Relaxed crystal structures

Li8Mn3Cr(PO4)6 (P1), relaxed in r2SCAN+U:
{"group": "P1", "cell": {"a": 8.279, "b": 8.329, "c": 9.196, "alpha": 91.26, "beta": 115.98, "gamma": 119.57}, "sites": [["Li", "1a", 0, 0, 0], ["Li", "1a", 0.0436, 0.2651, 0.5024], ["Li", "1a", 0.3077, 0.1504, 0.3088], ["Li", "1a", 0.3504, 0.4177, 0.8204], ["Li", "1a", 0.4814, 0.9444, 0.5436], ["Li", "1a", 0.5934, 0.8641, 0.2481], ["Li", "1a", 0.7448, 0.5442, 0.5531], ["Li", "1a", 0.8754, 0.4728, 0.2834], ["Mn", "1a", 0.3889, 0.0609, 0.9675], ["Mn", "1a", 0.9675, 0.3591, 0.8464], ["Mn", "1a", 0.9916, 0.8595, 0.3835], ["Cr", "1a", 0.3641, 0.5586, 0.4352], ["P", "1a", 0.1661, 0.7517, 0.1665], ["P", "1a", 0.186, 0.6574, 0.6555], ["P", "1a", 0.4579, 0.2626, 0.6499], ["P", "1a", 0.4904, 0.4673, 0.1724], ["P", "1a", 0.8675, 0.9507, 0.6458], ["P", "1a", 0.8951, 0.1608, 0.1593], ["O", "1a", 0.0179, 0.7146, 0.2408], ["O", "1a", 0.0417, 0.3655, 0.2979], ["O", "1a", 0.0404, 0.5946, 0.0045], ["O", "1a", 0.0517, 0.994, 0.8188], ["O", "1a", 0.1142, 0.4553, 0.6813], ["O", "1a", 0.2534, 0.9555, 0.1451], ["O", "1a", 0.3037, 0.429, 0.0035], ["O", "1a", 0.3008, 0.8123, 0.817], ["O", "1a", 0.3134, 0.0567, 0.5135], ["O", "1a", 0.3383, 0.7047, 0.584], ["O", "1a", 0.355, 0.3781, 0.5776], ["O", "1a", 0.3674, 0.7549, 0.3054], ["O", "1a", 0.4214, 0.4174, 0.3079], ["O", "1a", 0.4563, 0.2486, 0.8128], ["O", "1a", 0.5736, 0.3437, 0.1595], ["O", "1a", 0.673, 0.6869, 0.2398], ["O", "1a", 0.6774, 0.356, 0.6646], ["O", "1a", 0.6793, 0.0643, 0.1531], ["O", "1a", 0.6849, 0.7329, 0.5781], ["O", "1a", 0.7826, 0.0758, 0.6482], ["O", "1a", 0.8791, 0.1727, 0.99], ["O", "1a", 0.946, 1.0004, 0.5137], ["O", "1a", 0.9785, 0.6394, 0.5149], ["O", "1a", 1.0024, 0.0484, 0.223]]}

Li8Mn5O10 (P1), relaxed in r2SCAN+U:
{"group": "P1", "cell": {"a": 5.163, "b": 5.378, "c": 8.32, "alpha": 105.09, "beta": 92.72, "gamma": 92.53}, "sites": [["Li", "1a", 0, 0, 0], ["Li", "1a", -0.0186, 0.8378, 0.6482], ["Li", "1a", 0.0132, 0.6703, 0.2143], ["Li", "1a", 0.0269, 0.4573, 0.8257], ["Li", "1a", 0.7443, 0.6143, 0.4192], ["Li", "1a", 0.7792, 0.1871, 0.6015], ["Li", "1a", 0.7843, 0.3603, 0.0159], ["Li", "1a", 0.9421, 0.246, 0.329], ["Mn", "1a", 0.346, 0.9396, 0.4367], ["Mn", "1a", 0.3846, 0.5168, 0.6101], ["Mn", "1a", 0.4014, 0.2969, 0.2049], ["Mn", "1a", 0.4206, 0.0896, 0.8098], ["Mn", "1a", 0.4454, 0.7055, 0.0128], ["O", "1a", 0.1094, 0.5986, 0.4272], ["O", "1a", 0.1536, 0.3831, 0.0404], ["O", "1a", 0.158, 0.1781, 0.6514], ["O", "1a", 0.1726, 1.0037, 0.2138], ["O", "1a", 0.1931, 0.7885, 0.8224], ["O", "1a", 0.5986, 0.2668, 0.4072], ["O", "1a", 0.627, 0.0488, 1.0002], ["O", "1a", 0.637, 0.5796, 0.1982], ["O", "1a", 0.6365, 0.3949, 0.808], ["O", "1a", 0.6238, 0.8546, 0.6015]]}

AgMnAs2O7 (C2), relaxed in r2SCAN+U:
{"group": "C2", "cell": {"a": 6.847, "b": 8.619, "c": 4.747, "beta": 98.81}, "sites": [["Ag", "2a", 0, 0, 0], ["Mn", "2a", 0, 0.3879, 0], ["As", "4c", 0.2195, 0.7268, 0.4156], ["O", "2b", 0, 0.8094, 0.5], ["O", "4c", 0.1262, 0.2165, 0.2759], ["O", "4c", 0.1741, 0.5605, 0.2444], ["O", "4c", 0.2203, 0.3755, 0.7938]]}

AgMnAs2O7 (P21/c), relaxed in r2SCAN+U:
{"group": "P2_1/c", "cell": {"a": 7.559, "b": 8.19, "c": 10.041, "beta": 112.92}, "sites": [["Ag", "4e", 0.3005, 0.4781, 0.3128], ["Mn", "4e", 0.2541, 0.0072, 0.2504], ["As", "4e", 0.0848, 0.2607, 0.4637], ["As", "4e", 0.6673, 0.2014, 0.4581], ["O", "4e", 0.8827, 0.142, 0.4412], ["O", "4e", 0.2247, 0.1428, 0.4147], ["O", "4e", 1.0123, 0.4304, 0.3596], ["O", "4e", 0.1938, 0.2953, 0.6421], ["O", "4e", 0.6347, 0.3982, 0.4118], ["O", "4e", 0.5276, 0.0673, 0.3378], ["O", "4e", 0.6956, 0.1879, 0.6328]]}

AgMnAs2O7 (C2), relaxed in HSE06:
{"group": "C2", "cell": {"a": 6.838, "b": 8.645, "c": 4.739, "beta": 98.46}, "sites": [["Ag", "2a", 0, 0, 0], ["Mn", "2a", 0, 0.3845, 0], ["As", "4c", 0.2185, 0.7272, 0.4151], ["O", "2b", 0, 0.8098, 0.5], ["O", "4c", 0.1282, 0.2195, 0.2778], ["O", "4c", 0.1696, 0.5618, 0.2475], ["O", "4c", 0.2164, 0.3726, 0.7954]]}

AgMnAs2O7 (P1), relaxed in HSE06:
{"group": "P1", "cell": {"a": 5.688, "b": 5.367, "c": 4.747, "alpha": 97.34, "beta": 93.44, "gamma": 103.45}, "sites": [["Ag", "1a", 0, 0, 0], ["Mn", "1a", 0.6033, 0.375, 0.0102], ["As", "1a", 0.4714, 0.9309, 0.4245], ["As", "1a", 0.0384, 0.489, 0.5954], ["O", "1a", 0.1772, 0.7934, 0.5033], ["O", "1a", 0.8906, 0.3201, 0.294], ["O", "1a", 0.6256, 0.0769, 0.7365], ["O", "1a", 0.5925, 0.7067, 0.2613], ["O", "1a", 0.2431, 0.3768, 0.7645], ["O", "1a", 0.8345, 0.5815, 0.8111], ["O", "1a", 0.4021, 0.1432, 0.2183]]}
